Relaxed structures from a DFT study of these cases:
- WCl5 adsorbed on a full inhibitor layer of acetylacetone (enol) (bound by Hacac + OH* → C5H7O2* + H2O; 3.6 per nm²) on amorphous Al2O3 with 7.2 OH per nm²
- the reaction O-H* + WCl5 → O-WCl4* + HCl at a full inhibitor layer of acetylacetone (enol) (bound by Hacac + OH* → C5H7O2* + H2O; 3.6 per nm²) on amorphous Al2O3 with 7.2 OH per nm²
- the reaction [C5H7O2]* + WCl5 → Cl* + [C5H7O2]WCl4 at a full inhibitor layer of acetylacetone (enol) (bound by Hacac + OH* → C5H7O2* + H2O; 3.6 per nm²) on amorphous Al2O3 with 7.2 OH per nm²
- WCl5 adsorbed on a full inhibitor layer of acetylacetone (enol) (bound by Hacac + OH* → C5H7O2* + H2O; 3.6 per nm²), less one molecule per cell, on amorphous Al2O3 with 7.2 OH per nm²
- the reaction [C5H7O2]* + WCl5 → Cl* + [C5H7O2]WCl4* at a full inhibitor layer of acetylacetone (enol) (bound by Hacac + OH* → C5H7O2* + H2O; 3.6 per nm²), less one molecule per cell, on amorphous Al2O3 with 7.2 OH per nm²
- the reaction O-H* + WCl5 → O-WCl4* + HCl at a full inhibitor layer of acetylacetone (enol) (bound by Hacac + OH* → C5H7O2* + H2O; 3.6 per nm²), less one molecule per cell, on amorphous Al2O3 with 7.2 OH per nm²

They can include metastable forms and reference structures, such as a clean host or a free molecule. Learned potentials proposed many of the starting structures, and made any amorphous part.

A slab (Al36C15H32O64), relaxed in r2SCAN+rVV10 with the first 52 atoms held:
147
Lattice="10.3634 0 0 -0.0736 10.699 0 0 0 30" pbc="T T F"
H 0.559 4.656 6
H 9.607 0.713 6.199
H 5.632 10.403 6.731
O 0.467 5.129 6.829
O 9.748 10.666 6.761
H 9.216 6.821 7.071
O 5.081 10.394 7.52
H 5.85 3.325 7.611
H 1.074 0.032 7.696
O 8.667 6.339 7.703
O 9.895 2.857 7.856
O 7.309 9.059 7.923
O 7.394 1.112 8.008
O 5.21 2.731 8.013
O 2.407 3.369 8.13
Al 9.449 4.684 8.081
Al 1.776 5.05 8.104
O 2.843 6.349 8.106
Al 8.641 10.293 8.097
O 1.708 0.529 8.281
Al 1.059 2.227 8.485
Al 5.694 1.061 8.626
O 7.882 4.029 8.639
O 9.609 8.793 8.656
Al 8.473 2.212 8.85
Al 5.698 9.097 8.78
Al 8.071 7.672 8.858
O 3.776 9.044 9.201
Al 3.864 3.176 9.336
O 0.419 4.942 9.326
O 9.387 0.712 9.424
Al 3.141 7.388 9.432
O 4.031 1.361 9.509
O 6.329 7.542 9.528
Al 2.936 10.63 9.5
O 5.972 10.427 9.972
Al 6.879 4.149 10.114
O 0.801 2.328 10.245
O 5.134 4.168 10.174
Al 10.305 8.272 10.16
O 1.593 7.613 10.329
O 9.011 7.104 10.36
O 7.605 2.534 10.503
O 2.728 4.054 10.619
Al 0.226 0.58 10.739
O 4.096 6.629 10.674
Al 0.954 4.024 10.781
O 1.936 10.629 10.955
O 7.274 5.504 11.122
Al 5.875 6.843 11.183
O 9.971 9.604 11.252
Al 4.009 4.947 11.604
Al 5.891 10.103 11.63
Al 8.889 5.949 11.72
O 10.019 4.564 11.911
Al 8.027 1.827 12.079
Al 2.009 7.267 12.069
O 9.709 1.26 12.228
O 6.429 8.446 12.195
O 6.823 0.625 12.54
O 4.392 10.496 12.492
O 2.509 5.658 12.563
O 5.227 5.994 12.626
O 0.264 7.377 12.594
O 4.565 3.527 12.716
Al 2.55 10.405 12.674
Al 10.114 9.086 12.895
O 2.708 8.559 13.067
O 7.739 3.155 13.193
O 2.387 1.348 13.423
O 8.609 5.901 13.594
O 0.835 10.23 13.57
Al 6.063 3.306 13.736
Al 0.307 1.184 13.779
Al 3.551 2.567 13.817
Al 9.579 4.289 13.776
Al 7.14 8.451 13.875
Al 5.46 0.225 13.967
O 0.375 2.943 14.01
O 8.892 8.498 14.004
Al 2.31 5.334 14.294
Al 5.168 6.136 14.334
Al 10.008 6.959 14.37
O 5.122 1.879 14.473
H 1.211 3.236 14.471
O 0.584 5.454 14.486
O 6.798 10.002 14.665
O 2.757 3.757 14.797
O 6.047 4.668 14.847
O 3.515 6.588 14.894
O 6.545 7.128 14.851
Al 2.884 8.33 14.935
O 4.229 9.729 14.926
O 9.368 1.026 15.101
O 0.991 8.017 15.077
Al 7.578 5.561 15.335
O 8.736 4.12 15.446
H 0.68 8.668 15.718
Al 7.976 0.044 15.836
H 4.615 9.655 15.811
O 9.128 6.624 16.084
O 7.4 1.727 16.192
Al 9.078 2.547 16.15
O 0.549 2.536 16.6
O 2.805 8.617 16.728
H 6.706 1.933 16.819
H 1.042 5.246 16.829
O 9.118 9.863 16.911
H 2.862 1.307 16.961
H 3.076 3.033 16.997
H 2.973 9.51 17.031
O 6.84 5.665 17.08
H 1.319 6.965 17.062
C 9.634 6.248 17.237
O 6.502 10.183 17.164
C 0.739 6.117 17.422
C 2.662 2.197 17.569
C 1.184 2.381 17.687
O 8.759 2.71 18.031
H 0.746 8.815 18.079
C 9.061 9.469 18.134
C 7.432 5.733 18.19
C 8.815 5.927 18.306
C 6.629 9.635 18.298
H 4.749 8.656 18.431
H 3.147 2.101 18.539
H 0.969 5.928 18.469
C 0.017 9.214 18.787
C 0.546 2.377 18.936
C 7.879 9.321 18.852
C 9.53 2.547 19.034
C 5.363 9.33 19.039
H 0.407 10.183 19.121
H 4.785 10.25 19.162
H 9.281 5.765 19.268
H 5.715 6.213 19.33
H 6.189 4.527 19.415
C 6.577 5.548 19.407
H 10.292 8.561 19.654
H 1.131 2.239 19.834
H 7.928 8.91 19.85
H 5.546 8.885 20.015
H 7.116 5.744 20.332
H 8.145 1.698 20.397
C 8.856 2.528 20.373
H 8.283 3.448 20.504
H 9.565 2.42 21.192

A slab (Al36C15Cl5H32O64W, net moment 1 μB), relaxed in r2SCAN+rVV10 with the first 52 atoms held:
153
Lattice="10.3634 0 0 -0.0736 10.699 0 0 0 30" pbc="T T F"
H 0.559 4.656 6
H 9.607 0.713 6.199
H 5.632 10.403 6.731
O 0.467 5.129 6.829
O 9.748 10.666 6.761
H 9.216 6.821 7.071
O 5.081 10.394 7.52
H 5.85 3.325 7.611
H 1.074 0.032 7.696
O 8.667 6.339 7.703
O 9.895 2.857 7.856
O 7.309 9.059 7.923
O 7.394 1.112 8.008
O 5.21 2.731 8.013
O 2.407 3.369 8.13
Al 9.449 4.684 8.081
Al 1.776 5.05 8.104
O 2.843 6.349 8.106
Al 8.641 10.293 8.097
O 1.708 0.529 8.281
Al 1.059 2.227 8.485
Al 5.694 1.061 8.626
O 7.882 4.029 8.639
O 9.609 8.793 8.656
Al 8.473 2.212 8.85
Al 5.698 9.097 8.78
Al 8.071 7.672 8.858
O 3.776 9.044 9.201
Al 3.864 3.176 9.336
O 0.419 4.942 9.326
O 9.387 0.712 9.424
Al 3.141 7.388 9.432
O 4.031 1.361 9.509
O 6.329 7.542 9.528
Al 2.936 10.63 9.5
O 5.972 10.427 9.972
Al 6.879 4.149 10.114
O 0.801 2.328 10.245
O 5.134 4.168 10.174
Al 10.305 8.272 10.16
O 1.593 7.613 10.329
O 9.011 7.104 10.36
O 7.605 2.534 10.503
O 2.728 4.054 10.619
Al 0.226 0.58 10.739
O 4.096 6.629 10.674
Al 0.954 4.024 10.781
O 1.936 10.629 10.955
O 7.274 5.504 11.122
Al 5.875 6.843 11.183
O 9.971 9.604 11.252
Al 4.009 4.947 11.604
Al 5.915 10.07 11.635
Al 8.877 5.946 11.731
O 10.032 4.581 11.909
Al 1.989 7.235 12.037
Al 8.058 1.861 12.076
O 9.717 1.259 12.218
O 6.466 8.44 12.199
O 6.886 0.611 12.512
O 2.506 5.649 12.567
O 5.222 6.015 12.638
O 0.299 7.43 12.648
O 4.47 10.459 12.63
O 4.578 3.556 12.723
Al 2.576 10.447 12.68
O 2.727 8.567 12.947
Al 10.11 9.127 12.899
O 7.728 3.188 13.161
O 2.458 1.366 13.382
O 8.636 5.939 13.575
O 0.852 10.254 13.593
Al 6.083 3.398 13.735
Al 0.23 1.191 13.818
Al 3.587 2.575 13.837
Al 9.6 4.325 13.803
Al 5.67 0.392 13.896
Al 7.145 8.473 13.911
O 0.387 2.952 13.984
O 8.904 8.553 14.029
Al 2.309 5.291 14.304
Al 5.189 6.157 14.355
Al 10.01 6.991 14.408
O 5.197 1.946 14.475
H 1.223 3.205 14.472
O 0.601 5.494 14.497
Al 2.835 8.234 14.693
O 6.721 10.008 14.729
O 2.755 3.73 14.802
O 6.063 4.71 14.879
O 3.497 6.582 14.872
O 6.549 7.153 14.866
O 9.226 1.042 15.011
O 1.087 8.084 15.205
O 3.812 9.526 15.304
O 8.731 4.117 15.425
Al 7.589 5.583 15.434
H 0.702 8.889 15.589
Al 7.917 10.695 15.935
O 9.13 6.65 16.046
H 4.298 9.483 16.134
Al 9.074 2.559 16.202
O 7.462 1.673 16.425
O 0.52 2.266 16.514
H 2.471 0.557 16.845
O 9.311 9.817 16.791
H 3.121 2.195 16.883
H 1.39 6.742 16.897
H 0.909 5.058 17.012
O 6.868 5.736 17.135
H 6.866 1.864 17.152
C 9.645 6.332 17.237
O 6.728 10.046 17.28
C 2.524 1.471 17.445
C 0.724 6.063 17.413
C 1.151 2.025 17.61
H 1.034 8.83 17.813
Cl 3.685 4.699 17.933
O 8.895 3.017 18.013
C 9.406 9.585 18.065
C 7.448 5.953 18.24
C 8.833 6.161 18.324
H 3.01 1.277 18.399
H 0.968 6.049 18.47
C 7.017 9.83 18.508
C 0.4 9.259 18.587
C 0.589 2.247 18.863
C 8.333 9.649 18.945
H 0.871 10.187 18.926
C 9.661 2.763 19.009
H 5.095 9.118 19.072
H 9.3 6.09 19.296
H 5.783 6.576 19.379
H 0.359 8.585 19.442
C 6.639 5.905 19.483
C 5.876 9.772 19.464
H 5.513 0.074 19.555
H 6.25 4.889 19.61
H 1.185 2.06 19.746
Cl 3.181 7.319 19.692
H 8.517 9.441 19.989
W 3.312 5.011 20.216
H 8.057 2.748 20.41
C 9.104 3.054 20.362
H 7.217 6.177 20.363
Cl 4.33 2.903 20.483
H 9.133 4.133 20.538
H 6.17 9.429 20.453
O 1.684 4.704 20.588
H 9.677 2.576 21.153
H 0.588 5.891 21.375
Cl 10.058 6.749 21.785
Cl 4.404 5.649 22.144

A slab (Al36C15Cl4H31O64W, net moment 1 μB), relaxed in r2SCAN+rVV10 with the first 52 atoms held:
151
Lattice="10.3634 0 0 -0.0736 10.699 0 0 0 30" pbc="T T F"
H 0.559 4.656 6
H 9.607 0.713 6.199
H 5.632 10.403 6.731
O 0.467 5.129 6.829
O 9.748 10.666 6.761
H 9.216 6.821 7.071
O 5.081 10.394 7.52
H 5.85 3.325 7.611
H 1.074 0.032 7.696
O 8.667 6.339 7.703
O 9.895 2.857 7.856
O 7.309 9.059 7.923
O 7.394 1.112 8.008
O 5.21 2.731 8.013
O 2.407 3.369 8.13
Al 9.449 4.684 8.081
Al 1.776 5.05 8.104
O 2.843 6.349 8.106
Al 8.641 10.293 8.097
O 1.708 0.529 8.281
Al 1.059 2.227 8.485
Al 5.694 1.061 8.626
O 7.882 4.029 8.639
O 9.609 8.793 8.656
Al 8.473 2.212 8.85
Al 5.698 9.097 8.78
Al 8.071 7.672 8.858
O 3.776 9.044 9.201
Al 3.864 3.176 9.336
O 0.419 4.942 9.326
O 9.387 0.712 9.424
Al 3.141 7.388 9.432
O 4.031 1.361 9.509
O 6.329 7.542 9.528
Al 2.936 10.63 9.5
O 5.972 10.427 9.972
Al 6.879 4.149 10.114
O 0.801 2.328 10.245
O 5.134 4.168 10.174
Al 10.305 8.272 10.16
O 1.593 7.613 10.329
O 9.011 7.104 10.36
O 7.605 2.534 10.503
O 2.728 4.054 10.619
Al 0.226 0.58 10.739
O 4.096 6.629 10.674
Al 0.954 4.024 10.781
O 1.936 10.629 10.955
O 7.274 5.504 11.122
Al 5.875 6.843 11.183
O 9.971 9.604 11.252
Al 4.009 4.947 11.604
Al 5.907 10.084 11.64
Al 8.875 5.946 11.724
O 10.028 4.58 11.902
Al 1.996 7.24 12.038
Al 8.051 1.854 12.085
O 9.72 1.257 12.223
O 6.453 8.447 12.204
O 6.869 0.611 12.541
O 2.51 5.65 12.56
O 5.226 6.008 12.637
O 0.307 7.44 12.647
O 4.447 10.473 12.615
O 4.571 3.551 12.73
Al 2.567 10.438 12.679
Al 10.108 9.131 12.897
O 2.74 8.561 12.952
O 7.717 3.18 13.172
O 2.409 1.375 13.379
O 8.638 5.948 13.56
O 0.865 10.238 13.588
Al 0.289 1.198 13.801
Al 3.563 2.576 13.83
Al 6.073 3.372 13.757
Al 9.604 4.342 13.788
Al 5.618 0.353 13.933
Al 7.148 8.47 13.911
O 0.381 2.966 13.986
O 8.905 8.555 14.023
Al 2.317 5.305 14.296
Al 5.193 6.149 14.354
Al 10.016 7.001 14.396
O 5.151 1.926 14.483
H 1.215 3.229 14.472
O 0.607 5.505 14.467
Al 2.853 8.248 14.706
O 6.72 9.996 14.745
O 2.749 3.74 14.805
O 6.063 4.699 14.893
O 3.507 6.586 14.867
O 6.557 7.143 14.859
O 9.299 1.031 15.025
O 1.105 8.077 15.223
O 3.86 9.581 15.227
O 8.752 4.145 15.42
Al 7.589 5.591 15.431
H 0.717 8.87 15.627
Al 7.987 0.039 15.902
O 9.138 6.656 16.03
Al 9.096 2.566 16.148
H 4.212 9.565 16.126
O 7.427 1.762 16.22
O 0.548 2.331 16.52
H 0.849 4.971 16.758
O 9.238 9.784 16.777
H 2.613 0.81 16.914
H 6.785 1.966 16.904
H 3.158 2.483 16.914
H 1.435 6.618 16.915
O 6.882 5.786 17.149
C 9.668 6.285 17.197
C 0.723 5.903 17.317
O 6.721 10.299 17.33
C 2.601 1.74 17.492
C 1.192 2.209 17.624
H 0.77 8.474 17.945
O 8.839 2.926 17.974
C 9.372 9.669 18.063
C 7.475 6.05 18.237
Cl 3.568 8.016 18.235
C 8.873 6.174 18.306
H 0.947 5.708 18.357
H 1.042 10.141 18.405
H 3.082 1.591 18.457
Cl 3.595 4.824 18.45
C 0.365 9.292 18.54
C 7.044 10.22 18.563
C 0.616 2.484 18.86
C 9.637 2.856 18.972
C 8.349 9.915 18.97
H 9.361 6.079 19.267
H 5.086 9.907 19.328
H 6.024 7.058 19.351
H 5.766 0.852 19.479
C 6.665 6.177 19.473
H 6.013 5.31 19.592
H 0.378 9.004 19.589
C 5.975 10.496 19.56
H 1.222 2.421 19.753
H 8.564 9.823 20.025
W 3.209 6.483 20.065
H 8.045 3.533 20.229
C 9.066 3.167 20.319
O 1.547 6.561 20.322
H 7.278 6.316 20.36
H 6.288 10.292 20.581
H 9.686 3.902 20.838
H 9.067 2.265 20.936
Cl 4.158 8.122 21.413
Cl 3.939 4.92 21.624

A slab (Al36C15Cl5H32O64W, net moment 1 μB), relaxed in r2SCAN+rVV10 with the first 52 atoms held:
153
Lattice="10.3634 0 0 -0.0736 10.699 0 0 0 30" pbc="T T F"
H 0.559 4.656 6
H 9.607 0.713 6.199
H 5.632 10.403 6.731
O 0.467 5.129 6.829
O 9.748 10.666 6.761
H 9.216 6.821 7.071
O 5.081 10.394 7.52
H 5.85 3.325 7.611
H 1.074 0.032 7.696
O 8.667 6.339 7.703
O 9.895 2.857 7.856
O 7.309 9.059 7.923
O 7.394 1.112 8.008
O 5.21 2.731 8.013
O 2.407 3.369 8.13
Al 9.449 4.684 8.081
Al 1.776 5.05 8.104
O 2.843 6.349 8.106
Al 8.641 10.293 8.097
O 1.708 0.529 8.281
Al 1.059 2.227 8.485
Al 5.694 1.061 8.626
O 7.882 4.029 8.639
O 9.609 8.793 8.656
Al 8.473 2.212 8.85
Al 5.698 9.097 8.78
Al 8.071 7.672 8.858
O 3.776 9.044 9.201
Al 3.864 3.176 9.336
O 0.419 4.942 9.326
O 9.387 0.712 9.424
Al 3.141 7.388 9.432
O 4.031 1.361 9.509
O 6.329 7.542 9.528
Al 2.936 10.63 9.5
O 5.972 10.427 9.972
Al 6.879 4.149 10.114
O 0.801 2.328 10.245
O 5.134 4.168 10.174
Al 10.305 8.272 10.16
O 1.593 7.613 10.329
O 9.011 7.104 10.36
O 7.605 2.534 10.503
O 2.728 4.054 10.619
Al 0.226 0.58 10.739
O 4.096 6.629 10.674
Al 0.954 4.024 10.781
O 1.936 10.629 10.955
O 7.274 5.504 11.122
Al 5.875 6.843 11.183
O 9.971 9.604 11.252
Al 4.009 4.947 11.604
Al 5.948 10.143 11.635
Al 8.904 5.922 11.75
O 10.025 4.516 11.957
Al 8.054 1.86 12.098
Al 1.992 7.221 12.052
O 9.761 1.326 12.234
O 6.389 8.486 12.198
O 4.418 10.533 12.432
O 6.907 0.609 12.595
O 2.449 5.606 12.56
O 5.213 5.992 12.605
O 0.261 7.375 12.617
O 4.588 3.55 12.717
Al 2.606 10.368 12.67
Al 10.128 9.109 12.902
O 2.747 8.511 12.993
O 2.385 1.487 13.185
O 7.781 3.162 13.273
Al 0.618 1.313 13.537
O 0.91 10.28 13.495
O 8.563 5.894 13.622
Al 3.527 2.649 13.801
Al 6.072 3.359 13.756
O 8.81 8.531 13.885
Al 7.066 8.562 13.884
Al 5.258 0.26 13.988
Al 9.42 4.226 13.996
Al 2.195 5.298 14.304
Al 5.085 6.153 14.301
O 0.19 2.805 14.378
Al 9.941 6.972 14.377
O 5.08 1.932 14.485
O 0.478 5.439 14.582
H 1.032 3.172 14.786
O 2.642 3.721 14.794
O 5.996 4.724 14.838
O 3.427 6.542 14.822
O 6.414 7.222 14.78
O 6.472 10.031 14.84
O 3.655 10.129 14.751
Al 2.847 8.304 14.858
O 0.975 8.07 15.034
Al 7.461 5.749 15.363
Cl 9.539 0.117 15.615
O 8.538 4.313 15.644
H 0.686 8.754 15.65
H 3.435 10.413 15.654
Al 7.478 0.256 16.039
O 8.913 6.92 16.023
O 7.269 2.009 16.136
H 6.354 2.282 16.293
O 3.193 8.572 16.576
O 6.578 5.906 17.007
Al 8.324 3.384 17.13
C 8.969 7.471 17.218
H 2.85 7.91 17.177
Cl 1.8 0.64 17.269
H 0.132 9 17.342
H 0.707 7.315 17.426
O 9.59 2.244 17.746
C 10.271 7.997 17.715
O 7.122 10.419 17.655
C 6.68 6.831 17.866
C 7.869 7.558 18.038
H 4.848 7.79 18.073
H 4.568 10.002 18.056
O 6.836 3.283 18.199
H 4.917 1.016 18.314
O 9.065 4.689 18.257
C 5.114 0.022 18.734
C 5.477 7.13 18.686
H 10.241 8.096 18.795
C 6.511 10.517 18.785
W 0.397 1.597 18.93
Cl 1.757 3.478 18.898
H 4.908 6.221 18.876
H 7.968 8.155 18.931
H 4.476 3.496 19.193
O 9.42 10.694 19.222
C 6.57 3.864 19.323
C 8.699 5.048 19.419
H 5.72 7.643 19.616
H 0.209 6.033 19.694
H 4.558 10.672 19.708
C 5.268 3.492 19.943
C 7.436 4.74 19.949
C 7.205 10.365 19.98
C 8.605 10.341 20.145
H 5.334 2.468 20.323
C 9.667 5.822 20.254
Cl 1.878 0.507 20.484
H 9.208 6.742 20.62
Cl 9.642 2.448 20.826
H 5.001 4.147 20.769
H 7.176 5.12 20.928
H 6.613 10.242 20.877
H 9.931 5.215 21.122
H 9.858 9.028 21.233
C 9.177 9.858 21.439
H 9.79 10.639 21.889
H 8.403 9.537 22.132

A slab (Al36C15Cl5H32O64W, net moment 1 μB), relaxed in r2SCAN+rVV10 with the first 52 atoms held:
153
Lattice="10.3634 0 0 -0.0736 10.699 0 0 0 30" pbc="T T F"
H 0.559 4.656 6
H 9.607 0.713 6.199
H 5.632 10.403 6.731
O 0.467 5.129 6.829
O 9.748 10.666 6.761
H 9.216 6.821 7.071
O 5.081 10.394 7.52
H 5.85 3.325 7.611
H 1.074 0.032 7.696
O 8.667 6.339 7.703
O 9.895 2.857 7.856
O 7.309 9.059 7.923
O 7.394 1.112 8.008
O 5.21 2.731 8.013
O 2.407 3.369 8.13
Al 9.449 4.684 8.081
Al 1.776 5.05 8.104
O 2.843 6.349 8.106
Al 8.641 10.293 8.097
O 1.708 0.529 8.281
Al 1.059 2.227 8.485
Al 5.694 1.061 8.626
O 7.882 4.029 8.639
O 9.609 8.793 8.656
Al 8.473 2.212 8.85
Al 5.698 9.097 8.78
Al 8.071 7.672 8.858
O 3.776 9.044 9.201
Al 3.864 3.176 9.336
O 0.419 4.942 9.326
O 9.387 0.712 9.424
Al 3.141 7.388 9.432
O 4.031 1.361 9.509
O 6.329 7.542 9.528
Al 2.936 10.63 9.5
O 5.972 10.427 9.972
Al 6.879 4.149 10.114
O 0.801 2.328 10.245
O 5.134 4.168 10.174
Al 10.305 8.272 10.16
O 1.593 7.613 10.329
O 9.011 7.104 10.36
O 7.605 2.534 10.503
O 2.728 4.054 10.619
Al 0.226 0.58 10.739
O 4.096 6.629 10.674
Al 0.954 4.024 10.781
O 1.936 10.629 10.955
O 7.274 5.504 11.122
Al 5.875 6.843 11.183
O 9.971 9.604 11.252
Al 4.009 4.947 11.604
Al 5.95 10.144 11.636
Al 8.903 5.921 11.749
O 10.025 4.516 11.958
Al 8.056 1.86 12.097
Al 1.993 7.221 12.051
O 9.763 1.329 12.233
O 6.387 8.485 12.198
O 4.419 10.532 12.434
O 6.916 0.606 12.592
O 2.449 5.605 12.559
O 5.213 5.991 12.605
O 0.262 7.377 12.618
O 4.589 3.55 12.718
Al 2.605 10.368 12.672
Al 10.127 9.111 12.903
O 2.75 8.509 12.993
O 2.386 1.49 13.182
O 7.782 3.161 13.273
Al 0.62 1.316 13.533
O 0.908 10.283 13.496
O 8.563 5.894 13.62
Al 3.527 2.65 13.8
Al 6.073 3.355 13.758
O 8.808 8.529 13.882
Al 7.063 8.562 13.882
Al 5.244 0.256 13.995
Al 9.42 4.225 13.992
Al 2.194 5.296 14.302
Al 5.085 6.15 14.301
O 0.188 2.802 14.382
Al 9.942 6.972 14.374
O 5.078 1.93 14.486
O 0.477 5.437 14.58
O 3.631 10.138 14.748
H 1.028 3.169 14.792
O 2.64 3.72 14.795
O 5.997 4.722 14.84
O 3.427 6.537 14.82
O 6.415 7.22 14.781
O 6.461 10.029 14.84
Al 2.848 8.302 14.856
O 0.979 8.07 15.03
Al 7.463 5.749 15.36
Cl 9.525 0.108 15.618
O 8.539 4.314 15.642
H 3.396 10.445 15.64
H 0.697 8.73 15.675
Al 7.465 0.256 16.039
O 8.918 6.922 16.022
O 7.267 2.011 16.143
H 6.354 2.287 16.311
O 3.205 8.55 16.574
O 6.584 5.906 17.01
Al 8.332 3.386 17.127
H 2.952 7.817 17.137
Cl 1.805 0.646 17.226
C 8.978 7.47 17.215
H 0.13 9.009 17.34
H 0.722 7.33 17.414
O 9.606 2.247 17.734
C 10.28 8.001 17.709
O 7.09 10.416 17.651
C 6.693 6.826 17.873
C 7.882 7.552 18.041
H 4.881 7.815 18.124
H 4.545 10.002 18.085
O 6.855 3.286 18.212
O 9.088 4.688 18.251
H 4.895 1.01 18.372
C 5.498 7.12 18.708
C 5.102 0.008 18.769
H 10.255 8.096 18.79
C 6.5 10.506 18.791
W 0.412 1.588 18.909
Cl 1.787 3.456 18.894
H 4.911 6.216 18.869
H 7.984 8.146 18.936
O 9.489 0 19.191
H 4.506 3.488 19.227
C 6.6 3.867 19.338
C 8.731 5.049 19.415
H 0.244 6.033 19.673
H 5.753 7.594 19.654
H 4.566 10.638 19.751
C 5.305 3.495 19.971
C 7.471 4.745 19.955
C 7.214 10.345 19.974
C 8.616 10.325 20.119
C 9.709 5.819 20.243
Cl 1.882 0.46 20.443
H 5.38 2.475 20.361
H 9.255 6.737 20.621
Cl 9.671 2.436 20.815
H 5.041 4.156 20.794
H 7.22 5.127 20.935
H 6.636 10.205 20.878
H 9.984 5.206 21.104
H 9.981 9.094 21.177
C 9.205 9.829 21.401
H 9.71 10.648 21.915
H 8.45 9.391 22.051
